Relaxed structures: Ba2CN2Br2

Biaxial strain was applied to Ba2CN2Br2 in the (001) plane. Positive strain is tensile. Indices refer to the conventional cell of the ordered crystal (C2/m). The atoms and the rest of the lattice relaxed, so that the only stress is the imposed one.

Ba2CN2Br2 (C2/m), relaxed in r2SCAN+D4:
{"group": "C2/m", "cell": {"a": 10.363, "b": 4.664, "c": 7.733, "beta": 96.39}, "sites": [["Ba", "4i", 0.1763, 0.5, 0.7851], ["Br", "4i", 0.1335, 0.5, 0.3472], ["C", "2a", 0, 0, 0], ["N", "4i", 0.1103, 0, 0.9547]]}

Ba2CN2Br2 (C2/m), -0.5% biaxial strain in the (001) plane, relaxed in r2SCAN:
{"group": "C2/m", "cell": {"a": 10.318, "b": 4.658, "c": 7.847, "beta": 96.35}, "sites": [["Ba", "4i", 0.1769, 0.5, 0.7853], ["Br", "4i", 0.1337, 0.5, 0.3495], ["C", "2a", 0, 0, 0], ["N", "4i", 0.1109, 0, 0.9553]]}

Ba2CN2Br2 (C2/m), -0.5% biaxial strain in the (001) plane, relaxed in PBEsol:
{"group": "C2/m", "cell": {"a": 10.214, "b": 4.591, "c": 7.73, "beta": 96.56}, "sites": [["Ba", "4i", 0.1772, 0.5, 0.7838], ["Br", "4i", 0.1334, 0.5, 0.3504], ["C", "2a", 0, 0, 0], ["N", "4i", 0.1124, 0, 0.9546]]}

Ba2CN2Br2 (C2/m), -0.5% biaxial strain in the (001) plane, relaxed in r2SCAN+D4:
{"group": "C2/m", "cell": {"a": 10.312, "b": 4.641, "c": 7.797, "beta": 96.42}, "sites": [["Ba", "4i", 0.1767, 0.5, 0.7847], ["Br", "4i", 0.1334, 0.5, 0.3491], ["C", "2a", 0, 0, 0], ["N", "4i", 0.1108, 0, 0.9549]]}

Ba2CN2Br2 (C2/m), -1% biaxial strain in the (001) plane, relaxed in r2SCAN:
{"group": "C2/m", "cell": {"a": 10.266, "b": 4.635, "c": 7.91, "beta": 96.37}, "sites": [["Ba", "4i", 0.1773, 0.5, 0.785], ["Br", "4i", 0.1336, 0.5, 0.3512], ["C", "2a", 0, 0, 0], ["N", "4i", 0.1114, 0, 0.9556]]}

Ba2CN2Br2 (C2/m), -1% biaxial strain in the (001) plane, relaxed in PBEsol:
{"group": "C2/m", "cell": {"a": 10.163, "b": 4.568, "c": 7.792, "beta": 96.58}, "sites": [["Ba", "4i", 0.1776, 0.5, 0.7835], ["Br", "4i", 0.1333, 0.5, 0.3522], ["C", "2a", 0, 0, 0], ["N", "4i", 0.1129, 0, 0.9547]]}

Ba2CN2Br2 (C2/m), -1% biaxial strain in the (001) plane, relaxed in r2SCAN+D4:
{"group": "C2/m", "cell": {"a": 10.26, "b": 4.618, "c": 7.861, "beta": 96.45}, "sites": [["Ba", "4i", 0.1772, 0.5, 0.7843], ["Br", "4i", 0.1332, 0.5, 0.3509], ["C", "2a", 0, 0, 0], ["N", "4i", 0.1113, 0, 0.9552]]}

Ba2CN2Br2 (C2/m), -1.5% biaxial strain in the (001) plane, relaxed in r2SCAN:
{"group": "C2/m", "cell": {"a": 10.214, "b": 4.611, "c": 7.973, "beta": 96.39}, "sites": [["Ba", "4i", 0.1777, 0.5, 0.7848], ["Br", "4i", 0.1334, 0.5, 0.3528], ["C", "2a", 0, 0, 0], ["N", "4i", 0.1118, 0, 0.9557]]}

Ba2CN2Br2 (C2/m), -1.5% biaxial strain in the (001) plane, relaxed in PBEsol:
{"group": "C2/m", "cell": {"a": 10.111, "b": 4.545, "c": 7.855, "beta": 96.6}, "sites": [["Ba", "4i", 0.1781, 0.5, 0.7833], ["Br", "4i", 0.1331, 0.5, 0.354], ["C", "2a", 0, 0, 0], ["N", "4i", 0.1134, 0, 0.9549]]}

Ba2CN2Br2 (C2/m), -1.5% biaxial strain in the (001) plane, relaxed in r2SCAN+D4:
{"group": "C2/m", "cell": {"a": 10.208, "b": 4.594, "c": 7.926, "beta": 96.48}, "sites": [["Ba", "4i", 0.1777, 0.5, 0.7841], ["Br", "4i", 0.133, 0.5, 0.3526], ["C", "2a", 0, 0, 0], ["N", "4i", 0.1118, 0, 0.9553]]}

Ba2CN2Br2 (C2/m), -1.5% biaxial strain in the (001) plane, other dimensions held, relaxed in r2SCAN:
{"group": "C2/m", "cell": {"a": 10.214, "b": 4.611, "c": 7.783, "beta": 96.23}, "sites": [["Ba", "4i", 0.1769, 0.5, 0.784], ["Br", "4i", 0.1331, 0.5, 0.3503], ["C", "2a", 0, 0, 0], ["N", "4i", 0.1118, 0, 0.9546]]}

Ba2CN2Br2 (C2/m), -1.5% biaxial strain in the (001) plane, other dimensions held, relaxed in PBEsol:
{"group": "C2/m", "cell": {"a": 10.111, "b": 4.545, "c": 7.666, "beta": 96.44}, "sites": [["Ba", "4i", 0.1771, 0.5, 0.7824], ["Br", "4i", 0.1328, 0.5, 0.3509], ["C", "2a", 0, 0, 0], ["N", "4i", 0.1133, 0, 0.9537]]}

Ba2CN2Br2 (C2/m), -1.5% biaxial strain in the (001) plane, other dimensions held, relaxed in r2SCAN+D4:
{"group": "C2/m", "cell": {"a": 10.208, "b": 4.594, "c": 7.731, "beta": 96.29}, "sites": [["Ba", "4i", 0.177, 0.5, 0.783], ["Br", "4i", 0.1326, 0.5, 0.3497], ["C", "2a", 0, 0, 0], ["N", "4i", 0.1117, 0, 0.9541]]}
